Relaxed structures: P63/mmc Ti(0001) on P-3m1 Sc2C(0001)

9 cells of Ti(0001) on 7 of Sc2C(0001), with [2-1-10] along [5-4-10]; the film is strained by +0.0% and +0.0% in the plane and +0.1% along its normal. The learned potential PET-MAD placed the film on the substrate, for up to three pairs of terminations. DFT then relaxed up to 6 Å on each side of the interface, with the rest of the substrate held and the rest of the film rigid, and the same atoms of each slab alone.

The interface (C21Sc42Ti45), relaxed in r2SCAN+rVV10:
108
Lattice="-1.6611 8.6314 0 -6.6444 -5.7543 0 0 0 40.32" pbc="T T F"
Sc -6.63 -1.926 7.452
Sc -3.307 -1.926 7.452
Sc -4.968 0.951 7.452
Sc -1.646 0.951 7.452
Sc -6.63 3.828 7.452
Sc -3.307 3.828 7.452
Sc -1.646 6.706 7.452
C -4.97 -2.884 8.616
C -6.631 -0.007 8.616
C -3.309 -0.007 8.616
C -8.292 2.87 8.616
C -4.97 2.87 8.616
C -1.648 2.87 8.616
C -3.309 5.747 8.616
Sc -6.629 -3.843 9.885
Sc -4.968 -0.966 9.885
Sc -1.645 -0.965 9.885
Sc -6.629 1.912 9.885
Sc -3.306 1.912 9.885
Sc -4.968 4.789 9.885
Sc -1.645 4.789 9.885
Sc -6.644 -1.918 12.907
Sc -3.322 -1.918 12.907
Sc -4.983 0.959 12.907
Sc -1.661 0.959 12.907
Sc -6.644 3.836 12.907
Sc -3.322 3.836 12.907
Sc -1.661 6.713 12.907
C -4.983 -2.877 14.141
C -6.644 0 14.141
C -3.322 0 14.141
C 0 0 14.141
C -4.983 2.877 14.141
C -1.661 2.877 14.141
C -3.322 5.754 14.141
Sc -6.644 -3.836 15.376
Sc -4.983 -0.959 15.376
Sc -1.661 -0.959 15.376
Sc -6.644 1.918 15.376
Sc -3.322 1.918 15.376
Sc -4.983 4.795 15.376
Sc -1.661 4.795 15.376
Sc -3.344 -1.895 18.549
Sc -1.678 0.987 18.55
Sc -6.663 -1.891 18.557
Sc -5.006 0.989 18.55
Sc -6.663 3.864 18.567
Sc -3.34 3.862 18.555
Sc -1.681 6.74 18.555
C -3.342 0.025 19.744
C -5.003 -2.849 19.774
C -6.67 0.029 19.755
C -0.022 0.021 19.77
C -4.998 2.901 19.771
C -1.672 2.904 19.754
C -3.341 5.77 19.753
Sc -6.668 -3.814 21.021
Sc -5 -0.931 21.005
Sc -1.683 -0.938 21.002
Sc -6.662 1.935 21.021
Sc -3.338 1.937 21.003
Sc -4.997 4.821 21.02
Sc -1.679 4.817 21.022
Ti -6.651 -5.138 23.806
Ti -4.517 -3.135 23.799
Ti -7.206 -2.194 23.81
Ti -7.782 0.691 23.809
Ti -5.513 2.65 23.801
Ti -3.347 4.508 23.807
Ti -2.289 -1.274 23.853
Ti -5.016 -0.21 23.852
Ti -2.73 1.618 23.852
Ti -5.559 -1.855 26.035
Ti -3.345 0.047 26.039
Ti -6.125 1.035 26.03
Ti -1.099 1.956 26.03
Ti -3.878 2.911 26.032
Ti -6.667 3.883 26.026
Ti -1.683 4.84 26.029
Ti -4.475 5.774 26.03
Ti -2.256 7.707 26.036
Ti -6.663 -5.061 28.361
Ti -4.448 -3.143 28.361
Ti -7.217 -2.183 28.361
Ti -2.233 -1.224 28.361
Ti -5.002 -0.265 28.361
Ti -7.77 0.694 28.361
Ti -2.787 1.653 28.361
Ti -5.556 2.612 28.361
Ti -3.341 4.53 28.361
Ti -5.557 -1.865 30.721
Ti -3.342 0.053 30.721
Ti -6.111 1.012 30.721
Ti -1.128 1.971 30.721
Ti -3.896 2.93 30.721
Ti -6.665 3.889 30.721
Ti -1.681 4.848 30.721
Ti -4.45 5.807 30.721
Ti -2.235 7.725 30.721
Ti -6.674 -5.064 32.891
Ti -4.46 -3.146 32.891
Ti -7.228 -2.187 32.891
Ti -2.245 -1.228 32.891
Ti -5.013 -0.269 32.891
Ti -7.782 0.69 32.891
Ti -2.799 1.649 32.891
Ti -5.567 2.608 32.891
Ti -3.352 4.526 32.891

The strained slab of P63/mmc Ti(0001) alone (Ti45), relaxed in r2SCAN+rVV10:
45
Lattice="-1.6611 8.6314 0 -6.6444 -5.7543 0 0 0 22.4" pbc="T T F"
Ti -6.673 -5.091 6.694
Ti -4.454 -3.175 6.691
Ti -7.227 -2.218 6.689
Ti -2.242 -1.256 6.69
Ti -5.012 -0.3 6.694
Ti -7.78 0.662 6.691
Ti -2.799 1.618 6.691
Ti -5.565 2.58 6.687
Ti -3.348 4.497 6.693
Ti -5.56 -1.885 8.845
Ti -3.343 0.035 8.846
Ti -6.111 0.997 8.844
Ti -1.131 1.955 8.845
Ti -3.899 2.912 8.845
Ti -6.664 3.871 8.845
Ti -1.679 4.831 8.845
Ti -4.45 5.791 8.845
Ti -2.236 7.707 8.846
Ti -6.659 -5.069 11.202
Ti -4.444 -3.151 11.202
Ti -7.213 -2.192 11.202
Ti -2.229 -1.233 11.202
Ti -4.998 -0.274 11.202
Ti -7.766 0.685 11.202
Ti -2.783 1.644 11.202
Ti -5.552 2.603 11.202
Ti -3.337 4.521 11.202
Ti -5.553 -1.873 13.562
Ti -3.338 0.045 13.562
Ti -6.107 1.004 13.562
Ti -1.123 1.963 13.562
Ti -3.892 2.922 13.562
Ti -6.66 3.881 13.562
Ti -1.677 4.84 13.562
Ti -4.446 5.799 13.562
Ti -2.231 7.717 13.562
Ti -6.67 -5.073 15.732
Ti -4.455 -3.155 15.732
Ti -7.224 -2.196 15.732
Ti -2.241 -1.237 15.732
Ti -5.009 -0.278 15.732
Ti -7.778 0.681 15.732
Ti -2.794 1.64 15.732
Ti -5.563 2.599 15.732
Ti -3.348 4.518 15.732
